Relaxed surfaces of CsAlTeO4 (Cmc21)

Miller indices refer to the conventional cell with roughly a = 5.7 Å, b = 17.6 Å, c = 5.2 Å. A slab's termination, or an adsorbate's site, needn't be the most stable one. Unless it was free, the lattice is the bulk crystal's, which may come from another functional.

A (010) slab (4 Al, 4 Cs, 16 O and 4 Te atoms), relaxed in r2SCAN:
28
Lattice="5.1327 0 0 0 5.6606 0 0 0 33.4304" pbc="T T F"
Cs 3.857 0 8.512
O 4.793 2.83 8.897
O 1.579 1.396 10.355
O 1.579 4.264 10.355
Te 0.364 2.83 10.574
Al 1.976 0 11.408
O 3.702 0 11.601
O 1.132 0 12.914
Al 4.544 0 13.12
Te 2.853 2.83 13.752
O 4.07 1.422 14.107
O 4.07 4.239 14.107
O 2.052 2.83 15.389
Cs 2.09 0 16.288
Cs 4.657 2.83 17.142
O 4.618 0 18.041
O 1.504 1.408 19.323
O 1.504 4.252 19.323
Te 0.287 0 19.678
Al 1.978 2.83 20.31
O 3.698 2.83 20.516
O 1.135 2.83 21.829
Al 4.542 2.83 22.022
Te 2.93 0 22.856
O 4.145 1.434 23.075
O 4.145 4.226 23.075
O 2.227 0 24.533
Cs 1.291 2.83 24.918
